Relaxed structures from a DFT study of these cases:
- a Ga dangling bond (backed by three N) with Si in place of the Ga near the interface of SiO2 on the polar faces of GaN
- a Ga dangling bond (backed by three N) near the interface of SiO2 on the polar faces of GaN

They can include metastable forms and reference structures, such as a clean host or a free molecule. Learned potentials proposed many of the starting structures, and made any amorphous part.

A periodic cell (Ga78H5N75O73Si34, charge +1, net moment 1 μB), relaxed in HSE06:
265
Lattice="11.4786 0 0 -0.4415 11.4701 0 0.483 -0.349 25.1699" pbc="T T T"
N 2.312 8.864 0.45
N 8.465 7.22 0.516
N 4.599 11.132 0.62
N 9.387 4.2 0.716
N 3.23 5.748 0.731
N 0.126 6.497 0.733
N 5.417 8.027 0.703
N 6.253 4.896 0.757
N 10.717 9.58 0.838
N 1.898 0.475 0.859
N 10.318 1.204 0.921
N 7.203 1.941 0.914
N 1.016 3.483 0.865
N 7.725 10.367 0.862
N 4.117 2.736 0.98
Ga 4.079 9.365 1.223
Ga 8.018 5.45 1.266
Ga 1.888 7.08 1.269
Ga 10.26 7.752 1.257
Ga 7.205 8.561 1.329
Ga 1.037 10.103 1.319
Ga 6.763 0.128 1.393
Ga 3.725 0.897 1.36
Ga 8.983 2.448 1.443
Ga 2.77 4.01 1.442
Ga 11.129 4.756 1.368
Ga 5.005 6.218 1.377
Ga 0.57 1.716 1.503
Ga 5.886 3.202 1.532
Ga 9.461 10.904 1.498
N 4.098 9.332 3.231
N 3.684 0.903 3.344
N 11.152 4.739 3.331
N 8.065 5.511 3.265
N 4.993 6.271 3.323
N 1.904 7.062 3.259
N 10.256 7.791 3.253
N 7.196 8.55 3.288
N 1.028 10.084 3.288
N 6.758 0.135 3.358
N 0.589 1.69 3.429
N 8.958 2.453 3.401
N 5.875 3.206 3.449
N 2.773 3.992 3.381
N 9.424 10.859 3.427
Ga 3.222 5.788 3.943
Ga 0.126 6.538 3.901
Ga 8.512 7.275 3.936
Ga 5.42 8.065 3.921
Ga 2.354 8.831 3.93
Ga 10.749 9.555 3.946
Ga 1.917 0.389 3.964
Ga 10.294 1.183 4.023
Ga 7.197 1.914 4.011
Ga 4.091 2.691 3.998
Ga 1.003 3.487 3.993
Ga 9.38 4.256 3.963
Ga 6.322 5.012 3.98
Ga 7.642 10.328 3.97
Ga 4.55 11.092 3.961
N 1.904 0.391 5.928
N 1.002 3.472 5.932
N 9.379 4.256 5.923
N 6.312 5.013 5.937
N 3.236 5.777 5.898
N 0.134 6.534 5.885
N 8.512 7.288 5.908
N 5.432 8.061 5.904
N 2.357 8.838 5.902
N 10.755 9.569 5.908
N 7.644 10.333 5.933
N 4.553 11.1 5.934
N 10.294 1.174 5.979
N 7.182 1.927 5.955
N 4.088 2.701 5.957
Ga 8.948 2.463 6.534
Ga 5.867 3.227 6.548
Ga 2.76 4.003 6.522
Ga 11.155 4.745 6.52
Ga 1.912 7.05 6.497
Ga 10.277 7.803 6.531
Ga 9.422 10.83 6.543
Ga 6.765 0.138 6.563
Ga 3.66 0.902 6.55
Ga 0.602 1.68 6.556
Ga 8.063 5.521 6.588
Ga 4.992 6.284 6.562
Ga 7.196 8.558 6.565
Ga 4.119 9.321 6.569
Ga 1.023 10.09 6.571
N 1.937 7.048 8.439
N 6.774 0.146 8.527
N 3.653 0.915 8.52
N 0.622 1.678 8.53
N 8.932 2.462 8.47
N 5.847 3.235 8.513
N 2.732 4.013 8.473
N 11.156 4.724 8.48
N 4.991 6.277 8.545
N 10.271 7.807 8.494
N 7.203 8.564 8.539
N 9.445 10.823 8.502
N 8.045 5.514 8.563
N 4.134 9.324 8.555
N 1.028 10.098 8.559
Ga 10.281 1.184 9.011
Ga 4.056 2.737 9.03
Ga 0.163 6.534 8.996
Ga 7.175 1.954 9.12
Ga 0.997 3.471 9.13
Ga 9.388 4.226 9.124
Ga 3.217 5.768 9.132
Ga 2.344 8.8 9.138
Ga 4.558 11.14 9.117
Ga 1.919 0.399 9.223
Ga 6.277 4.993 9.227
Ga 8.519 7.294 9.191
Ga 5.467 8.035 9.197
Ga 10.755 9.553 9.201
Ga 7.683 10.349 9.161
N 10.272 1.221 10.895
N 0.231 6.54 10.867
N 3.906 2.839 10.96
N 7.118 1.978 11.073
N 9.406 4.21 11.069
N 3.19 5.625 11.106
N 2.391 8.772 11.095
N 7.751 10.385 11.114
N 4.534 11.175 11.104
N 1.054 3.484 11.249
N 6.227 4.962 11.248
N 8.514 7.282 11.173
N 5.47 8.041 11.222
N 10.799 9.5 11.245
N 1.952 0.406 11.294
Ga 4.136 9.356 11.47
Si 2.747 3.993 11.645
Ga 11.136 4.872 11.617
Ga 6.808 0.175 11.693
Ga 0.467 1.558 11.732
Ga 8.93 2.428 11.66
Ga 5.73 3.145 11.73
Ga 10.349 7.615 11.666
Ga 9.552 10.928 11.67
Ga 3.749 1.059 11.757
Ga 8.046 5.459 11.757
Ga 1.889 6.988 11.787
Ga 7.27 8.629 11.88
Ga 1.104 10.02 11.92
Ga 4.933 6.257 11.966
O 10.634 6.053 13.058
O 10.986 0.362 13.176
O 4.865 2.062 13.161
H 1.72 6.871 13.299
O 6.639 -0.127 13.432
O 8.942 1.987 13.411
O 8.191 5.301 13.54
O 7.35 8.955 13.668
O 1.454 9.741 13.661
O 4.765 6.361 13.769
Si 9.826 0.933 14.242
Si 9.601 5.579 14.243
Si 7.057 10.38 14.387
O 8.508 11.11 14.691
Si 4.921 2.435 14.781
O 6.033 3.629 14.857
O 3.139 8.059 14.899
Si 2.367 9.477 14.949
O 3.535 10.615 14.946
O 10.132 4.244 14.95
Si 3.894 6.65 15.103
O 3.447 2.937 15.202
O 2.763 5.47 15.237
O 9.603 6.821 15.273
O 10.56 1.677 15.466
O 5.351 1.207 15.713
O 0.95 3.489 15.674
O 6.097 10.284 15.698
Si 10.864 3.2 15.938
Si 2.456 4.024 15.889
O 7.351 5.826 16.01
Si 4.71 11.082 15.969
Si 6.761 4.3 16.153
O 1.519 9.556 16.302
Si 8.496 6.927 16.436
O 4.741 6.732 16.515
O 7.887 3.282 16.685
O 8.169 8.503 16.658
O 10.486 9.838 16.843
O 5.609 4.418 17.286
O 10.32 3.344 17.468
O 2.643 4.123 17.462
Si 0.474 9.568 17.509
Si 9.012 9.628 17.487
O 4.217 10.8 17.475
O 8.108 10.955 17.669
Si 5.248 5.905 17.843
O 9.09 6.44 17.855
Si 8.789 3.186 18.04
O 0.517 8.141 18.291
O 0.88 10.772 18.527
O 6.58 6.412 18.662
O 8.541 1.801 18.806
Si 2.733 4.84 18.894
O 4.049 5.791 18.909
Si 4.867 -0.211 19.017
Si 7.999 0.292 18.98
O 9.372 9.183 19.005
O 6.412 0.227 19.133
O 8.319 4.342 19.081
Si 8.109 5.95 19.053
O 1.442 5.771 19.178
O 3.99 1.126 19.282
Si 0.975 7.268 19.582
O 2.883 3.614 19.909
O 4.013 10.01 19.988
Si 1.184 -0.168 20.06
O 2.253 8.006 20.234
O 1.645 1.366 20.284
Si 3.12 2.069 20.279
O 8.146 11.068 20.325
O 8.579 6.604 20.441
Si 9.423 10.089 20.355
O 10.688 11.079 20.491
O 11.211 7.11 20.631
Si 2.859 9.337 20.926
O 1.671 10.424 21.038
Si 9.751 7.346 21.281
O 9.46 8.931 21.464
O 3.952 2.19 21.657
O 5.348 0.052 22.348
O 3.243 8.905 22.45
Si 4.828 1.492 22.803
O 9.64 6.752 22.809
O 5.724 8.972 23.433
O 4.937 4.504 23.51
O 1.134 7.656 23.534
O 9.794 2.244 23.635
O 6.038 2.26 23.568
O 11.065 4.611 23.56
O 2.341 5.05 23.579
O 8.372 4.427 23.658
O 6.974 6.575 23.668
O 7.794 -0.24 23.831
O 1.126 1.183 23.754
O 4.275 6.93 23.828
O 8.32 8.642 23.845
Si 2.311 8.7 23.78
Ga 5.608 10.715 23.786
Ga 0.778 5.906 23.937
Si 8.529 7.056 23.941
O 1.689 10.207 23.88
O 9.914 10.657 23.851
O 3.702 1.06 23.958
Ga 6.611 4.015 23.966
Ga 10.86 0.899 24.11
Si 9.801 3.781 24.059
Si 3.788 5.397 24.102
Si 5.74 7.57 24.102
Si 2.328 0.286 24.268
Si 8.449 10.173 24.262
H 1.51 3.08 25.013
H 11.142 9.351 24.993
H 7.659 1.558 25.059
H 4.677 2.401 25.135

A periodic cell (Ga78H5N75O73Si34), relaxed in HSE06:
265
Lattice="11.4786 0 0 -0.4415 11.4701 0 0.483 -0.349 25.1699" pbc="T T T"
N 2.307 8.865 0.447
N 8.461 7.222 0.514
N 4.595 11.132 0.618
N 9.382 4.2 0.711
N 3.225 5.749 0.726
N 0.12 6.497 0.729
N 5.413 8.028 0.701
N 6.249 4.896 0.752
N 10.712 9.581 0.835
N 1.893 0.476 0.854
N 10.313 1.205 0.916
N 7.198 1.94 0.91
N 1.011 3.484 0.859
N 7.721 10.367 0.859
N 4.113 2.735 0.974
Ga 4.075 9.365 1.228
Ga 8.014 5.45 1.27
Ga 1.883 7.08 1.272
Ga 10.256 7.753 1.262
Ga 7.2 8.562 1.334
Ga 1.032 10.105 1.323
Ga 6.759 0.129 1.398
Ga 3.72 0.898 1.364
Ga 8.978 2.449 1.446
Ga 2.765 4.01 1.441
Ga 11.124 4.756 1.37
Ga 5 6.218 1.378
Ga 0.564 1.717 1.504
Ga 5.881 3.202 1.531
Ga 9.456 10.905 1.501
N 4.093 9.331 3.228
N 3.679 0.902 3.34
N 11.146 4.738 3.325
N 8.059 5.51 3.261
N 4.989 6.27 3.318
N 1.899 7.062 3.253
N 10.251 7.79 3.251
N 7.191 8.549 3.287
N 1.023 10.083 3.285
N 6.753 0.134 3.356
N 0.584 1.689 3.423
N 8.953 2.452 3.397
N 5.87 3.205 3.444
N 2.768 3.991 3.373
N 9.418 10.859 3.424
Ga 3.217 5.786 3.946
Ga 0.121 6.537 3.906
Ga 8.507 7.274 3.942
Ga 5.415 8.062 3.929
Ga 2.349 8.829 3.935
Ga 1.912 0.389 3.97
Ga 10.289 1.183 4.029
Ga 7.192 1.914 4.016
Ga 4.086 2.692 4.002
Ga 0.998 3.487 3.995
Ga 9.375 4.255 3.967
Ga 6.316 5.011 3.985
Ga 10.743 9.554 3.951
Ga 7.637 10.328 3.977
Ga 4.545 11.092 3.967
N 1.898 0.389 5.923
N 4.082 2.7 5.948
N 0.996 3.471 5.924
N 9.372 4.254 5.918
N 6.306 5.012 5.934
N 3.231 5.775 5.89
N 0.129 6.533 5.878
N 8.506 7.285 5.905
N 5.427 8.058 5.902
N 2.353 8.836 5.897
N 10.749 9.567 5.905
N 7.638 10.331 5.933
N 4.547 11.098 5.931
N 10.288 1.173 5.975
N 7.176 1.925 5.952
Ga 8.942 2.462 6.542
Ga 2.754 4.003 6.534
Ga 11.151 4.741 6.528
Ga 1.909 7.045 6.505
Ga 10.273 7.799 6.538
Ga 6.758 0.137 6.571
Ga 3.654 0.903 6.558
Ga 0.598 1.681 6.565
Ga 5.858 3.225 6.558
Ga 8.056 5.517 6.596
Ga 4.982 6.28 6.575
Ga 7.189 8.555 6.574
Ga 4.114 9.32 6.576
Ga 1.018 10.088 6.577
Ga 9.417 10.829 6.551
N 1.933 7.042 8.436
N 6.767 0.144 8.527
N 3.646 0.912 8.511
N 0.616 1.675 8.522
N 8.926 2.459 8.471
N 5.841 3.233 8.509
N 2.725 4.012 8.462
N 11.149 4.721 8.471
N 4.984 6.273 8.543
N 10.265 7.804 8.492
N 7.198 8.561 8.539
N 9.439 10.821 8.502
N 8.039 5.511 8.561
N 4.129 9.322 8.551
N 1.022 10.093 8.553
Ga 10.279 1.184 9.018
Ga 0.161 6.526 8.998
Ga 7.165 1.955 9.129
Ga 4.041 2.743 9.062
Ga 9.386 4.225 9.131
Ga 2.338 8.792 9.141
Ga 4.547 11.141 9.125
Ga 1.913 0.398 9.225
Ga 1.001 3.473 9.17
Ga 6.268 4.99 9.237
Ga 3.208 5.751 9.175
Ga 8.514 7.289 9.196
Ga 5.459 8.028 9.207
Ga 10.751 9.549 9.206
Ga 7.676 10.347 9.169
N 10.265 1.214 10.899
N 0.226 6.532 10.865
N 3.908 2.835 10.96
N 7.113 1.975 11.077
N 9.393 4.209 11.072
N 3.187 5.628 11.116
N 2.385 8.774 11.09
N 7.745 10.382 11.116
N 4.523 11.174 11.105
N 1.025 3.474 11.206
N 6.224 4.962 11.248
N 8.511 7.277 11.173
N 5.468 8.041 11.224
N 10.794 9.492 11.241
N 1.938 0.399 11.282
Ga 4.13 9.354 11.466
Ga 11.146 4.85 11.609
Ga 6.794 0.174 11.696
Ga 0.477 1.597 11.696
Ga 8.924 2.424 11.662
Ga 5.699 3.141 11.723
Ga 10.35 7.603 11.662
Ga 9.551 10.925 11.674
Ga 3.733 1.08 11.752
Ga 8.035 5.453 11.76
Ga 1.899 6.967 11.783
Si 2.75 3.973 11.906
Ga 7.264 8.623 11.88
Ga 1.101 10.02 11.912
Ga 4.897 6.239 11.965
O 10.637 6.042 13.055
O 10.952 0.324 13.181
O 4.895 2.028 13.176
H 1.696 6.932 13.296
O 6.632 -0.169 13.429
O 8.931 1.978 13.416
O 8.191 5.303 13.547
O 7.391 8.943 13.671
O 1.467 9.751 13.658
O 4.792 6.411 13.778
Si 9.816 0.92 14.242
Si 9.607 5.573 14.237
Si 7.062 10.36 14.39
O 8.486 11.119 14.733
Si 4.936 2.417 14.782
O 6.042 3.62 14.866
O 3.133 8.061 14.936
Si 2.368 9.48 14.948
O 10.131 4.241 14.958
O 3.534 10.618 14.961
Si 3.911 6.658 15.109
O 3.48 2.903 15.27
O 2.8 5.468 15.263
O 9.612 6.813 15.276
O 10.568 1.671 15.456
O 5.392 1.191 15.718
O 0.962 3.488 15.673
O 6.094 10.246 15.698
Si 10.878 3.193 15.927
Si 2.475 4.013 15.88
O 7.36 5.814 16.024
Si 4.724 11.072 15.967
Si 6.766 4.289 16.157
O 1.507 9.568 16.298
Si 8.505 6.917 16.436
O 4.764 6.742 16.526
O 7.891 3.271 16.696
O 8.171 8.492 16.664
O 10.478 9.843 16.852
O 5.619 4.413 17.297
O 10.333 3.329 17.464
O 2.631 4.119 17.465
Si 0.471 9.575 17.506
Si 9.003 9.623 17.489
O 4.235 10.794 17.481
O 8.092 10.945 17.681
Si 5.258 5.902 17.845
O 9.1 6.438 17.86
Si 8.805 3.178 18.039
O 0.518 8.151 18.297
O 0.878 10.78 18.526
O 6.589 6.4 18.677
O 8.556 1.794 18.814
Si 2.734 4.84 18.885
O 4.054 5.786 18.909
Si 4.87 -0.205 19.016
Si 7.998 0.292 18.989
O 9.366 9.18 19.008
O 8.342 4.334 19.085
Si 8.121 5.942 19.054
O 6.411 0.243 19.153
O 1.447 5.777 19.178
O 3.983 1.127 19.276
Si 0.981 7.272 19.581
O 2.878 3.618 19.912
O 4.013 10.019 19.995
Si 1.181 -0.166 20.058
O 2.261 8.008 20.234
O 1.644 1.366 20.291
Si 3.119 2.073 20.275
O 8.143 11.064 20.334
O 8.591 6.596 20.445
Si 9.422 10.086 20.355
O 10.684 11.081 20.488
O 11.22 7.112 20.636
Si 2.859 9.341 20.927
O 1.664 10.42 21.036
Si 9.758 7.344 21.283
O 9.468 8.929 21.465
O 3.959 2.19 21.648
O 5.345 0.049 22.353
O 3.241 8.909 22.452
Si 4.826 1.491 22.8
O 9.643 6.754 22.813
O 5.725 8.972 23.43
O 4.933 4.504 23.506
O 1.131 7.658 23.531
O 9.794 2.246 23.627
O 6.035 2.26 23.564
O 8.368 4.424 23.649
O 11.061 4.612 23.556
O 2.338 5.055 23.573
O 1.121 1.183 23.748
O 6.974 6.578 23.666
O 7.79 -0.24 23.828
O 4.276 6.93 23.823
O 8.321 8.646 23.839
Si 2.307 8.703 23.782
Ga 5.603 10.714 23.793
O 9.909 10.659 23.846
O 3.694 1.064 23.95
Ga 0.774 5.907 23.938
Si 8.528 7.06 23.943
O 1.683 10.21 23.875
Ga 6.607 4.015 23.968
Ga 10.855 0.9 24.111
Si 9.797 3.782 24.057
Si 3.785 5.399 24.1
Si 5.739 7.571 24.103
Si 2.323 0.288 24.266
Si 8.445 10.175 24.261
H 1.503 3.08 25.007
H 11.138 9.352 24.99
H 7.655 1.554 25.055
H 4.674 2.399 25.129
